Relaxed structures from a DFT study of interstitial O in a stack of amorphous Al2O3 between TaN(001) electrodes

They can include metastable forms and reference structures, such as a clean host or a free molecule. Learned potentials proposed many of the starting structures, and made any amorphous part.

A periodic cell (Al74N65O112Ta65), relaxed in r2SCAN:
316
Lattice="11.2093 0 0 0 11.2093 0 0.1236 -0.2526 26.5632" pbc="T T T"
N 7.13 0.232 0.035
N 1.885 3.644 0
N 6.239 4.581 0.038
Ta 2.035 1.451 0.146
Ta 6.57 2.392 0.079
Ta 10.902 3.1 0.102
Ta 4.134 4.02 0.093
Ta 8.366 5.021 0.103
Ta 1.523 5.814 0.148
Ta 5.767 6.745 0.051
Ta 3.274 8.277 0.122
N 9.648 9.711 0.092
Ta 5.03 10.889 0.09
Ta 9.344 0.678 0.181
Ta 10.057 7.523 0.194
Ta 0.546 10.283 0.187
Ta 8.759 2.935 1.996
Ta 5.418 8.896 2.011
N 7.659 9.202 2.045
Ta 4.609 2.077 2.063
Ta 10.312 5.484 2.052
Ta 3.462 6.306 2.094
N 2.618 1.543 2.18
Ta 1.711 3.461 2.19
Ta 6.025 4.424 2.236
N 5.726 6.685 2.224
Ta 8.007 7.044 2.179
Ta 1.144 7.769 2.248
N 3.248 8.571 2.23
N 0.622 9.749 2.207
Ta 9.73 9.938 2.22
Ta 2.502 10.671 2.208
N 4.735 11.039 2.163
Ta 6.969 0.128 2.31
N 9.06 0.831 2.331
Ta 0.01 1.186 2.345
N 6.757 2.336 2.307
N 10.811 3.353 2.304
N 3.813 4.148 2.321
N 8.16 4.926 2.34
N 1.334 5.564 2.274
N 10.113 7.73 2.297
Ta 7.357 9.425 4.167
Ta 2.076 1.453 4.277
N 10.557 5.416 4.276
N 3.637 6.207 4.339
Ta 2.988 8.353 4.323
N 5.223 8.894 4.337
Ta 0.468 10.307 4.286
Ta 4.977 11.009 4.329
N 4.337 1.86 4.363
N 8.698 2.815 4.354
Ta 4.121 3.996 4.423
N 6.215 4.718 4.352
Ta 1.487 5.941 4.403
N 7.769 7.198 4.436
Ta 9.923 7.446 4.379
N 2.701 10.553 4.426
Ta 9.165 0.593 4.474
Ta 6.502 2.505 4.477
Ta 10.81 3.335 4.543
N 1.821 3.657 4.465
Ta 8.386 5.028 4.541
Ta 5.685 6.832 4.486
N 0.81 8.081 4.46
N 9.554 9.637 4.468
N 7.037 0.348 4.603
N 11.187 1.181 4.68
N 7.457 9.334 6.222
N 3.316 8.521 6.419
N 2.324 1.472 6.506
N 3.833 4.247 6.527
Ta 6.007 4.377 6.532
Ta 10.267 5.308 6.532
N 1.197 5.714 6.51
N 0.399 10.049 6.519
N 6.645 2.223 6.608
Ta 8.688 2.99 6.612
N 10.862 3.109 6.617
Ta 3.302 6.365 6.555
N 5.589 6.622 6.555
N 10.06 7.537 6.62
Ta 1.069 7.966 6.617
N 4.788 11.028 6.614
N 9.154 0.729 6.742
Ta 4.425 2.059 6.674
N 8.04 5.07 6.685
Ta 7.814 7.249 6.686
Ta 5.439 8.867 6.701
Ta 1.782 3.586 6.753
Ta 9.451 9.687 6.796
Ta 2.561 10.514 6.782
Ta 6.994 0.105 6.898
Ta 0.203 0.986 6.911
Ta 1.396 5.767 8.612
Ta 3.045 8.444 8.591
Ta 6.444 2.351 8.74
Ta 10.924 3.325 8.706
Ta 3.912 4.08 8.69
N 6.047 4.567 8.705
N 3.504 6.285 8.695
Ta 5.702 6.802 8.668
Ta 2.091 1.636 8.843
N 8.621 2.968 8.824
Ta 8.092 5.292 8.77
Ta 9.717 7.657 8.789
Ta 0.503 10.236 8.759
Ta 4.92 11.077 8.836
Ta 8.978 0.588 8.899
N 4.289 1.941 8.928
N 10.352 5.444 8.869
N 0.882 7.959 8.911
N 5.143 8.908 8.886
N 1.802 3.727 9.017
Ta 7.35 9.341 8.967
N 11.123 1.159 9.142
N 9.577 9.784 9.089
N 2.661 10.627 9.069
N 6.94 0.274 9.173
N 7.705 7.228 9.61
O 5.39 6.645 10.722
O 6.611 2.723 10.811
O 10.659 3.435 10.846
O 3.87 4.238 10.84
O 1.17 5.845 10.847
O 9.164 1.287 10.896
Al 8.501 3.009 10.854
O 8.516 4.898 10.895
Al 10.457 5.362 10.947
O 10.304 7.33 10.884
Al 0.921 7.874 10.871
O 2.893 8.386 10.887
O 4.569 10.831 10.93
O 1.718 1.563 10.978
O 0.851 9.827 11.002
Al 2.773 10.277 10.974
Al 11.023 1.606 11.056
O 7.367 9.302 11.087
Al 6.86 7.573 11.207
Al 5.211 3.418 11.67
Al 2.49 4.931 11.698
Al 4.163 7.415 11.722
Al 5.321 0.381 12.315
O 4.382 1.944 12.38
Al 2.576 1.64 12.511
O 5.425 8.358 12.462
Al 8.045 9.99 12.533
O 7.131 0.332 12.619
O 11.045 0.696 12.62
O 9.695 9.388 12.581
O 8.505 3.193 12.702
O 3.045 6.353 12.679
O 7.733 6.95 12.682
Al 0.145 10.07 12.67
O 2.66 10.937 12.665
O 2.01 3.665 12.811
Al 8.388 5.106 12.766
O 10.102 5.705 12.768
Al 10.009 7.549 12.758
O 0.682 7.957 12.78
O 5.798 4.435 12.932
Al 8.021 1.679 13.39
Al 6.469 7.844 13.71
Al 2.046 7.364 13.794
O 4.921 -0.097 14.053
O 1.806 1.579 14.221
O 7.547 9.189 14.18
Al 3.331 10.288 14.199
O 3.041 8.626 14.287
Al 11.025 0.945 14.387
Al 1.394 3.314 14.378
Al 6.444 3.996 14.438
O 0.397 10.244 14.448
O 9.106 0.797 14.539
O 6.679 2.228 14.459
O 7.893 5.002 14.51
O 9.851 7.761 14.718
O 10.905 2.927 14.757
O 5.67 7.153 14.951
Al 5.61 1.05 15.215
O 1.311 6.647 15.333
Al 8.454 8.479 15.541
O 2.724 10.942 15.747
O 2.333 3.409 15.834
Al 10.849 6.856 15.8
Al 2.607 1.53 15.986
O 4.355 1.995 16.001
O 5.779 4.462 16.015
O 3.622 5.53 15.998
Al 8.524 0.239 16.114
Al 10.101 3.652 16.114
O 10.02 5.384 16.109
Al 1.081 10.398 16.084
O 0.09 0.669 16.162
Al 8.196 5.375 16.204
Al 5.203 6.187 16.187
O 6.736 0.28 16.347
Al 4.027 3.799 16.431
O 7.848 7.098 16.521
O 8.397 3.617 16.656
O 8.795 9.791 16.709
Al 2.336 6.249 16.807
O 9.226 1.236 17.393
O 10.981 7.332 17.532
O 1.868 1.5 17.621
O 10.948 3.337 17.633
Al 11.22 1.577 17.655
O 0.925 9.742 17.745
O 5.424 6.851 17.767
O 2.813 7.63 17.784
Al 8.119 2.467 17.957
Al 6.08 0.312 18.064
O 6.424 2.112 18.167
O 4.047 3.885 18.193
O 1.75 5.329 18.187
O 4.871 10.33 18.289
Al 7.035 7.143 18.428
Al 1.226 8.086 18.368
O 8.216 5.646 18.545
Al 8.657 9.767 18.548
Al 9.696 6.745 18.682
O 8.525 8.05 18.807
Al 0.445 4.402 18.866
O 7.435 10.947 19.078
Al 5.275 3.053 19.198
Al 4.392 7.484 19.193
Al 2.459 1.581 19.283
O 11.163 1.085 19.364
O 4.242 1.534 19.396
O 10.123 9.853 19.433
Al 0.535 10.559 19.389
O 8.8 2.946 19.522
Al 2.987 4.665 19.529
O 1.684 3.25 19.568
O 2.296 11.01 19.647
O 10.627 5.629 19.701
Al 3.966 10.349 19.744
O 6.134 7.842 19.835
O 6.292 4.394 19.851
Al 8.012 4.507 19.951
O 4.032 5.981 20.031
O 1.033 7.776 20.059
O 3.483 8.704 20.245
Al 9.888 1.82 20.494
O 4.159 3.562 20.793
Al 7.382 0.086 20.953
O 6.444 1.765 21.009
O 9.152 0.401 21.135
O 1.724 5.095 21.112
O 4.766 -0.196 21.2
Al 4.485 1.678 21.238
Al 5.154 5.04 21.17
O 7.869 9.48 21.243
Al 9.804 9.686 21.236
O 0.611 10.095 21.173
O 2.425 1.644 21.29
O 10.833 3.066 21.307
Al 0.144 6.61 21.28
Al 1.44 3.266 21.407
Al 2.001 8.688 21.364
O 8.414 4.981 21.542
Al 6.754 8.038 21.566
O 10.145 7.911 21.656
Al 1.684 0.141 21.907
O 5.887 6.428 21.959
Al 9.661 4.035 22.409
O 1.488 7.381 22.539
O 10.877 5.369 22.636
O 2.697 10.065 22.592
O 8.567 2.624 22.702
O 5.427 8.718 22.709
O 6.887 0.025 22.816
Al 6.684 2.351 22.778
O 6.123 4.144 22.805
O 7.919 7.269 22.773
Al 5.232 10.462 22.826
Al 1.993 5.363 22.937
O 0.491 0.882 22.97
O 4.852 1.831 22.961
Al 7.345 5.619 23.027
O 1.792 3.529 23.122
O 3.763 5.634 23.094
O 9.818 9.9 23.1
Al 4.732 7.206 23.421
Al 9.312 8.101 23.368
Al 8.215 10.581 23.741
Al 10.914 -0.211 24.135
Al 1.048 2.218 24.089
Al 4.888 4.565 24.136
O 8.757 4.906 24.188
O 10.68 3.114 24.394
Al 1.212 7.718 24.436
O 4.558 10.846 24.43
O 9.227 0.58 24.534
Al 8.837 2.401 24.474
Al 10.613 5.414 24.452
O 5.85 6.177 24.471
O 10.467 7.318 24.507
O 3.207 8.148 24.459
O 7.98 9.079 24.549
O 0.96 9.654 24.535
Al 2.858 10.023 24.46
O 2.519 1.259 24.565
Al 4.254 1.654 24.587
O 6.979 2.178 24.569
O 1.328 5.83 24.558
N 0.224 0.786 25.735
N 10.661 5.103 26.342
N 5.435 8.559 26.283
N 8.858 2.592 26.359
N 2.884 10.257 26.45
N 4.506 1.551 26.457
N 3.772 5.904 26.454
N 8.057 6.904 26.53
N 1.191 7.761 26.48
Ta 7.53 9.011 26.543

A periodic cell (Al74N65O112Ta65), relaxed in r2SCAN:
316
Lattice="11.2093 0 0 0 11.2093 0 0.1236 -0.2526 26.5632" pbc="T T T"
N 1.884 3.64 0.018
N 7.922 7.149 0.044
Ta 7.416 9.236 0.047
N 7.122 0.22 0.097
Ta 2.022 1.446 0.149
Ta 6.548 2.388 0.075
Ta 10.898 3.088 0.11
Ta 4.15 3.987 0.098
N 6.249 4.582 0.088
Ta 8.393 5.042 0.142
Ta 5.728 6.751 0.08
Ta 3.27 8.267 0.132
N 9.634 9.698 0.138
Ta 5.04 10.892 0.099
Ta 9.326 0.681 0.213
Ta 1.518 5.814 0.154
Ta 10.073 7.494 0.217
Ta 0.534 10.274 0.204
Ta 8.783 2.912 2.02
Ta 5.429 8.892 2.03
Ta 4.612 2.066 2.062
Ta 10.338 5.479 2.061
Ta 3.481 6.302 2.116
N 2.623 1.529 2.177
Ta 1.726 3.454 2.2
N 3.264 8.569 2.228
N 7.666 9.203 2.164
N 0.628 9.737 2.221
Ta 9.737 9.933 2.25
Ta 2.507 10.66 2.216
N 4.747 11.028 2.164
N 6.765 2.322 2.288
N 10.83 3.348 2.321
N 3.825 4.143 2.325
Ta 6.037 4.405 2.274
N 8.173 4.921 2.336
N 1.356 5.558 2.284
N 5.735 6.678 2.253
Ta 8.007 7.056 2.28
N 10.129 7.718 2.311
Ta 1.163 7.766 2.288
Ta 6.975 0.107 2.389
N 9.068 0.813 2.381
Ta 0.02 1.178 2.369
Ta 2.104 1.451 4.282
N 10.585 5.403 4.304
Ta 3.004 8.33 4.317
Ta 7.355 9.412 4.293
Ta 0.49 10.295 4.296
Ta 4.992 11.007 4.344
N 4.348 1.853 4.366
N 8.711 2.823 4.381
Ta 4.132 3.991 4.435
N 6.247 4.703 4.37
Ta 1.503 5.939 4.416
N 3.646 6.191 4.393
Ta 9.932 7.432 4.393
N 5.221 8.881 4.363
N 2.717 10.54 4.436
Ta 9.207 0.585 4.528
Ta 6.514 2.488 4.474
N 1.847 3.647 4.489
Ta 8.41 5.046 4.523
Ta 5.721 6.808 4.473
N 0.827 8.075 4.49
N 9.563 9.621 4.482
Ta 10.835 3.316 4.563
N 7.795 7.214 4.561
N 7.067 0.343 4.669
N 0.025 1.169 4.707
N 3.314 8.527 6.433
N 2.36 1.464 6.512
Ta 6.006 4.354 6.504
N 1.272 5.678 6.531
N 7.471 9.334 6.494
N 0.483 10.017 6.526
N 6.698 2.291 6.634
Ta 8.776 2.998 6.638
N 10.937 3.085 6.643
N 3.86 4.221 6.559
N 8.057 5.066 6.62
Ta 10.327 5.274 6.554
Ta 3.395 6.365 6.627
N 5.651 6.607 6.58
N 10.115 7.517 6.607
Ta 1.13 7.926 6.632
N 4.818 11.017 6.647
Ta 4.469 2.039 6.679
Ta 5.418 8.83 6.718
Ta 9.542 9.715 6.735
N 9.188 0.749 6.768
Ta 1.832 3.56 6.797
Ta 7.887 7.217 6.845
Ta 2.6 10.518 6.818
Ta 6.993 0.189 6.926
Ta 0.243 0.967 6.93
Ta 1.484 5.773 8.648
Ta 10.991 3.281 8.733
Ta 3.908 4.05 8.719
N 6.095 4.508 8.681
Ta 8.244 5.201 8.718
Ta 5.615 6.669 8.68
Ta 3.124 8.463 8.654
Ta 6.483 2.33 8.773
N 8.711 2.931 8.833
N 3.539 6.274 8.819
Ta 9.839 7.609 8.758
Ta 0.521 10.217 8.769
Ta 9.015 0.594 8.908
Ta 2.134 1.606 8.859
N 4.338 1.934 8.937
N 10.459 5.412 8.873
N 0.938 7.957 8.93
N 5.244 8.868 8.937
Ta 7.402 9.436 8.856
Ta 4.925 11.058 8.886
N 9.605 9.756 9.017
N 1.834 3.711 9.078
N 2.688 10.623 9.092
N 6.956 0.288 9.231
N 11.161 1.121 9.169
N 7.727 7.264 9.22
O 5.857 6.181 10.713
O 6.73 2.928 10.78
O 9.209 1.23 10.932
Al 8.639 3.01 10.852
O 10.682 3.374 10.868
O 3.993 4.324 10.884
O 8.607 4.917 10.869
O 1.214 5.851 10.856
O 10.295 7.318 10.854
Al 0.922 7.886 10.879
O 1.737 1.501 11.014
Al 10.524 5.346 10.973
Al 6.99 7.526 11.021
O 2.899 8.45 10.967
O 7.545 9.24 10.982
O 0.817 9.845 11.037
Al 2.704 10.373 11.007
O 4.531 10.867 10.984
Al 11.062 1.514 11.096
Al 5.761 4.429 11.187
Al 2.573 4.974 11.714
O 5.596 8.197 12.167
Al 5.265 0.498 12.343
Al 3.932 7.795 12.287
Al 8.066 9.997 12.463
O 7.107 0.325 12.579
Al 2.591 1.725 12.558
O 4.317 1.927 12.649
O 7.94 7.013 12.575
O 8.639 3.155 12.697
Al 9.913 7.52 12.724
O 0.622 7.909 12.73
O 9.722 9.413 12.671
O 2.546 10.97 12.714
O 11.068 0.641 12.754
O 2.002 3.698 12.787
O 6.415 4.709 12.818
Al 8.409 5.062 12.774
O 10.151 5.672 12.765
O 2.975 6.357 12.796
Al 0.218 10.002 12.807
Al 7.976 1.691 13.314
Al 6.558 7.769 13.537
Al 1.905 7.439 13.835
O 3.244 8.6 13.799
O 7.502 9.159 14.111
O 4.941 11.033 14.067
Al 3.3 10.321 14.164
O 1.718 1.686 14.273
Al 10.916 1.308 14.376
O 6.649 2.29 14.386
Al 1.432 3.455 14.39
Al 6.622 4.052 14.394
O 9.069 0.922 14.533
O 0.764 9.663 14.546
O 8.167 4.928 14.62
O 5.479 7.13 14.616
O 9.759 7.68 14.721
O 10.901 3.148 14.782
Al 5.578 1.092 15.138
O 1.3 6.635 15.347
Al 8.362 8.442 15.497
O 2.76 10.977 15.722
O 2.377 3.511 15.84
Al 10.826 6.914 15.823
Al 2.623 1.592 15.946
O 11.227 0.595 16.002
O 4.377 2.079 15.976
O 6.001 4.664 15.991
O 3.729 5.593 16.027
Al 8.511 0.229 16.066
Al 10.005 3.828 16.127
Al 5.292 6.378 16.087
Al 1.114 10.393 16.079
O 6.724 0.325 16.285
Al 4.066 3.868 16.447
Al 7.914 5.292 16.372
O 7.556 7.086 16.394
O 9.889 5.561 16.526
O 8.741 9.765 16.643
O 8.363 3.541 16.696
Al 2.372 6.246 16.815
O 9.23 1.161 17.392
O 1.801 1.488 17.535
O 11.029 7.457 17.497
Al 11.143 1.531 17.553
O 10.931 3.313 17.555
O 5.356 7.007 17.707
O 2.782 7.665 17.758
O 0.933 9.817 17.761
Al 6.087 0.273 18.007
Al 8.112 2.382 17.976
O 6.407 2.068 18.181
O 4.086 3.891 18.195
O 1.762 5.309 18.16
O 4.841 10.344 18.269
O 8.039 5.592 18.416
Al 9.678 6.577 18.365
Al 6.974 7.177 18.406
Al 1.216 8.145 18.372
Al 8.662 9.703 18.5
O 8.555 7.956 18.636
Al 0.437 4.369 18.796
O 7.432 10.895 19.024
Al 2.393 1.576 19.226
Al 5.268 3.009 19.228
Al 4.359 7.518 19.185
O 11.143 1.102 19.307
O 4.173 1.537 19.397
O 10.102 9.828 19.419
Al 0.496 10.581 19.39
O 8.783 2.935 19.511
O 1.668 3.24 19.536
Al 2.981 4.665 19.526
O 2.259 -0.181 19.633
O 10.558 5.587 19.558
Al 3.934 10.389 19.728
O 6.127 7.839 19.833
O 6.264 4.361 19.88
Al 7.981 4.502 19.912
O 4.027 5.994 20.006
O 1.026 7.77 20.056
O 3.456 8.733 20.225
Al 9.883 1.818 20.473
O 4.114 3.57 20.799
Al 7.374 0.066 20.926
O 6.41 1.748 20.99
O 9.137 0.398 21.098
O 1.696 5.099 21.073
O 4.716 -0.19 21.204
Al 4.408 1.676 21.247
Al 5.127 5.041 21.177
Al 0.103 6.618 21.237
O 7.856 9.458 21.191
Al 9.779 9.674 21.229
O 0.579 10.108 21.168
O 2.385 1.643 21.302
O 10.816 3.06 21.298
Al 1.42 3.272 21.388
Al 1.98 8.686 21.365
O 8.401 4.993 21.498
Al 6.744 8.032 21.566
O 10.139 7.918 21.68
Al 1.65 0.141 21.924
O 5.886 6.421 21.955
Al 9.633 4.044 22.389
O 1.482 7.371 22.535
O 10.866 5.371 22.607
O 2.661 10.055 22.597
O 8.549 2.625 22.699
O 5.407 8.713 22.697
O 6.88 -0.006 22.797
Al 6.666 2.347 22.765
O 6.113 4.142 22.808
O 7.905 7.279 22.786
Al 5.214 10.459 22.817
Al 1.969 5.386 22.91
O 0.46 0.879 22.987
O 4.835 1.83 22.958
Al 7.338 5.619 23.008
O 1.772 3.546 23.102
O 3.752 5.632 23.073
O 9.772 9.905 23.105
Al 4.716 7.207 23.431
Al 9.304 8.1 23.385
Al 8.182 10.576 23.784
Al 1.039 2.233 24.074
Al 4.875 4.565 24.139
O 8.761 4.903 24.146
Al 10.887 -0.214 24.154
O 10.673 3.107 24.404
Al 10.61 5.4 24.44
Al 1.197 7.711 24.44
O 4.54 10.84 24.422
Al 8.824 2.404 24.479
O 5.826 6.18 24.487
O 10.454 7.305 24.521
O 3.199 8.138 24.463
O 0.938 9.643 24.541
Al 2.844 10.01 24.468
O 9.203 0.577 24.559
O 2.498 1.268 24.563
Al 4.239 1.646 24.586
O 6.967 2.155 24.565
O 1.319 5.825 24.552
O 7.959 9.075 24.599
N 0.202 0.763 25.76
N 10.669 5.081 26.337
N 5.427 8.569 26.302
N 8.842 2.604 26.37
N 4.493 1.529 26.451
N 3.76 5.88 26.476
N 1.185 7.757 26.49
N 2.873 10.248 26.455

A periodic cell (Al74N65O112Ta65), relaxed in r2SCAN:
316
Lattice="11.2093 0 0 0 11.2093 0 0.1236 -0.2526 26.5632" pbc="T T T"
N 1.852 3.643 0.041
N 3.577 6.19 0.009
N 7.876 7.175 0.027
Ta 1.979 1.451 0.149
Ta 6.551 2.428 0.082
Ta 10.87 3.071 0.101
Ta 4.113 4.023 0.13
N 6.199 4.612 0.072
Ta 8.33 5.02 0.088
Ta 5.765 6.784 0.078
Ta 3.25 8.316 0.146
N 9.572 9.699 0.135
Ta 4.978 10.877 0.11
N 7.054 0.262 0.176
Ta 9.286 0.657 0.209
Ta 1.443 5.797 0.18
Ta 9.992 7.495 0.21
Ta 0.493 10.267 0.217
Ta 8.717 2.964 2.003
Ta 10.286 5.495 2.045
Ta 5.351 8.888 2.016
Ta 4.575 2.086 2.084
N 2.599 1.542 2.171
Ta 1.674 3.446 2.215
Ta 3.415 6.336 2.192
N 3.173 8.585 2.245
N 7.576 9.243 2.211
N 0.575 9.746 2.233
Ta 2.464 10.675 2.231
N 4.723 11.047 2.186
N 6.722 2.335 2.29
N 10.775 3.359 2.304
Ta 6.006 4.443 2.275
N 1.313 5.547 2.294
N 5.676 6.68 2.257
Ta 7.933 7.115 2.273
N 10.057 7.731 2.323
Ta 1.078 7.761 2.252
Ta 9.665 9.929 2.268
Ta 6.927 0.117 2.417
N 9.015 0.851 2.355
Ta 11.172 1.184 2.359
N 3.792 4.166 2.35
N 8.137 4.985 2.353
N 5.106 8.879 4.23
Ta 2.062 1.463 4.275
N 10.544 5.412 4.289
Ta 2.966 8.334 4.345
Ta 0.446 10.309 4.295
N 4.311 1.867 4.39
N 8.666 2.855 4.393
Ta 4.096 4.013 4.443
N 6.201 4.737 4.396
Ta 1.458 5.952 4.385
N 3.605 6.203 4.429
Ta 9.914 7.445 4.424
Ta 7.286 9.38 4.411
N 2.666 10.559 4.441
Ta 4.956 10.984 4.395
Ta 9.164 0.595 4.483
Ta 6.463 2.527 4.451
Ta 10.792 3.328 4.546
N 1.807 3.67 4.471
Ta 5.65 6.86 4.506
N 0.792 8.086 4.476
N 9.515 9.643 4.513
Ta 8.372 5.089 4.551
N 7.762 7.221 4.58
N 7.036 0.378 4.663
N 11.186 1.181 4.703
N 3.246 8.582 6.443
N 2.3 1.511 6.517
Ta 5.951 4.41 6.531
Ta 10.268 5.311 6.545
N 1.209 5.733 6.515
Ta 5.388 8.94 6.488
N 0.443 10.047 6.523
N 6.653 2.333 6.603
N 10.877 3.114 6.625
N 3.798 4.257 6.569
Ta 3.344 6.405 6.639
N 5.626 6.691 6.636
N 10.056 7.533 6.636
N 7.485 9.317 6.609
N 4.744 11.071 6.642
Ta 4.415 2.081 6.694
Ta 8.729 3.023 6.651
Ta 1.762 3.614 6.733
N 8.013 5.074 6.661
Ta 1.083 7.96 6.656
N 9.14 0.77 6.758
Ta 9.534 9.734 6.772
Ta 2.534 10.575 6.814
Ta 6.96 0.199 6.896
Ta 0.179 0.993 6.931
Ta 7.844 7.203 6.92
Ta 1.422 5.787 8.644
Ta 3.066 8.455 8.628
Ta 10.922 3.278 8.724
Ta 3.933 4.086 8.732
N 5.216 8.908 8.716
Ta 6.42 2.346 8.762
N 8.632 2.941 8.834
N 6.064 4.563 8.752
Ta 8.133 5.206 8.784
N 3.455 6.285 8.809
Ta 5.538 6.672 8.782
Ta 9.795 7.653 8.81
Ta 0.5 10.225 8.791
Ta 9.008 0.596 8.92
Ta 2.069 1.659 8.882
N 10.387 5.423 8.866
N 0.887 7.975 8.928
Ta 7.368 9.457 8.874
Ta 4.912 11.11 8.86
N 4.275 1.958 8.956
N 1.808 3.747 8.97
N 9.57 9.777 9.056
N 2.671 10.647 9.065
N 6.95 0.317 9.183
N 11.134 1.128 9.173
N 7.632 7.266 9.295
O 6.626 2.717 10.799
O 10.643 3.419 10.834
O 1.2 5.834 10.834
O 5.331 6.794 10.776
O 2.948 8.45 10.844
O 9.19 1.258 10.909
Al 8.519 2.986 10.86
O 3.901 4.253 10.863
O 8.5 4.885 10.853
Al 10.494 5.348 10.941
O 10.311 7.328 10.862
Al 0.958 7.865 10.886
O 4.605 10.823 10.906
O 1.691 1.706 10.991
O 7.596 9.288 10.962
O 0.867 9.837 11.02
Al 2.779 10.323 10.984
Al 11.039 1.595 11.106
Al 6.881 7.652 11.138
Al 5.258 3.442 11.696
Al 2.549 4.995 11.761
Al 4.171 7.712 12.023
Al 5.292 0.393 12.332
O 4.405 2.002 12.377
O 5.71 8.527 12.366
Al 8.074 9.925 12.541
O 2.675 -0.047 12.568
O 7.125 0.267 12.604
Al 2.547 1.846 12.564
O 7.746 6.9 12.582
O 11.084 0.652 12.674
O 8.521 3.145 12.669
Al 8.386 5.088 12.733
O 10.109 5.656 12.692
O 3.088 6.394 12.691
O 0.718 7.866 12.72
O 9.762 9.354 12.675
Al 0.206 10.047 12.726
Al 10.086 7.49 12.807
O 2.037 3.735 12.888
O 5.976 4.454 12.902
Al 8.028 1.626 13.359
O 3.333 8.73 13.506
Al 6.532 7.787 13.694
Al 2.131 7.505 13.758
O 4.874 -0.072 14.029
Al 3.19 10.374 14.074
O 7.65 9.074 14.183
O 1.757 1.697 14.272
Al 11.047 1.202 14.368
O 6.699 2.198 14.431
Al 6.589 3.968 14.416
O 0.961 9.905 14.354
O 9.128 0.758 14.467
O 8.072 4.938 14.496
Al 1.309 3.705 14.551
O 5.331 7.13 14.629
O 9.973 7.536 14.723
O 10.842 2.925 14.763
Al 5.64 1.006 15.2
O 1.636 7.101 15.406
Al 8.563 8.286 15.508
Al 11.113 6.495 15.685
O 2.829 10.963 15.729
O 2.506 3.448 15.845
Al 2.685 1.602 15.905
Al 8.608 0.144 16.032
O 11.24 0.482 16.018
O 4.47 2.024 16.014
Al 10.229 3.977 16.038
O 6.089 4.612 16.04
O 3.869 5.56 16.139
Al 5.44 6.389 16.131
Al 1.191 10.346 16.052
O 7.495 7.007 16.235
O 6.801 0.194 16.285
Al 7.932 5.228 16.279
Al 4.156 3.834 16.49
O 8.503 3.517 16.573
O 9.693 5.635 16.625
O 8.879 9.687 16.603
Al 2.512 6.321 16.799
O 9.259 1.105 17.383
O 11.22 7.233 17.44
O 1.827 1.466 17.5
Al 11.164 1.524 17.489
O 10.985 3.313 17.545
O 0.984 9.736 17.735
O 5.459 7.005 17.78
Al 8.203 2.414 17.875
O 2.93 7.659 17.886
Al 6.187 0.199 18
O 6.514 1.995 18.173
O 4.241 3.796 18.242
O 1.944 5.293 18.153
Al 9.737 6.495 18.264
Al 1.282 8.066 18.341
O 4.894 10.347 18.335
Al 8.731 9.647 18.413
O 8.037 5.568 18.538
O 8.611 7.905 18.529
Al 7.024 7.108 18.558
Al 0.562 4.386 18.7
O 7.492 10.785 19.047
Al 2.405 1.56 19.175
Al 4.371 7.517 19.197
O 11.187 1.066 19.256
Al 5.403 2.877 19.301
Al 0.529 10.531 19.333
O 4.166 1.515 19.446
Al 3.133 4.607 19.446
O 10.123 9.797 19.388
O 8.813 2.909 19.484
O 1.732 3.247 19.534
O 10.647 5.545 19.524
O 2.265 11.017 19.66
Al 3.959 10.398 19.772
Al 7.995 4.46 19.946
O 6.191 7.836 19.936
O 6.282 4.297 19.98
O 4.074 5.978 20.043
O 1.107 7.744 20.045
O 3.519 8.736 20.302
Al 9.936 1.78 20.384
Al 7.41 0.073 20.893
O 6.384 1.762 20.938
O 4.075 3.576 20.875
O 9.18 0.388 21.099
O 1.624 5.138 21.122
Al 0.189 6.487 21.095
O 0.552 10.079 21.142
Al 5.138 5.027 21.218
Al 9.833 9.657 21.184
O 4.66 -0.166 21.279
O 2.365 1.636 21.344
Al 4.313 1.691 21.289
O 10.847 2.992 21.295
O 7.896 9.473 21.346
Al 1.457 3.292 21.363
Al 2.008 8.645 21.371
O 8.421 4.955 21.544
O 10.192 7.824 21.514
Al 6.768 8.026 21.651
Al 1.625 0.111 21.879
O 5.927 6.403 22.032
Al 9.676 3.959 22.334
O 10.797 5.344 22.638
O 1.488 7.359 22.574
O 2.603 10.033 22.612
O 8.534 2.613 22.72
O 5.418 8.722 22.741
O 6.879 0.093 22.753
Al 6.647 2.306 22.764
Al 5.242 10.477 22.845
O 6.125 4.128 22.869
Al 1.969 5.393 22.931
O 7.957 7.274 22.883
O 0.453 0.822 22.997
O 4.82 1.856 22.982
Al 7.378 5.581 23.04
O 1.765 3.549 23.098
O 3.752 5.637 23.091
O 9.803 9.747 23.126
Al 9.533 7.896 23.154
Al 4.713 7.209 23.45
Al 8.191 10.494 23.62
Al 1.025 2.216 24.019
Al 4.866 4.565 24.157
Al 10.872 10.941 24.156
O 8.697 4.912 24.29
O 10.664 3.087 24.404
Al 2.814 10.003 24.45
O 4.51 10.853 24.433
O 9.18 0.5 24.507
Al 8.804 2.331 24.468
Al 10.584 5.339 24.452
O 10.473 7.266 24.518
Al 1.206 7.682 24.456
O 3.178 8.139 24.493
O 2.475 1.297 24.596
Al 4.223 1.653 24.605
O 6.944 2.134 24.59
O 1.312 5.791 24.582
O 5.767 6.196 24.552
O 0.919 9.616 24.579
O 7.627 9.27 24.651
N 0.159 0.734 25.769
N 5.377 8.563 26.282
N 8.835 2.569 26.354
N 10.633 5.066 26.352
N 4.505 1.555 26.476
N 1.147 7.735 26.515
N 2.83 10.264 26.455
Ta 7.452 9.041 26.554
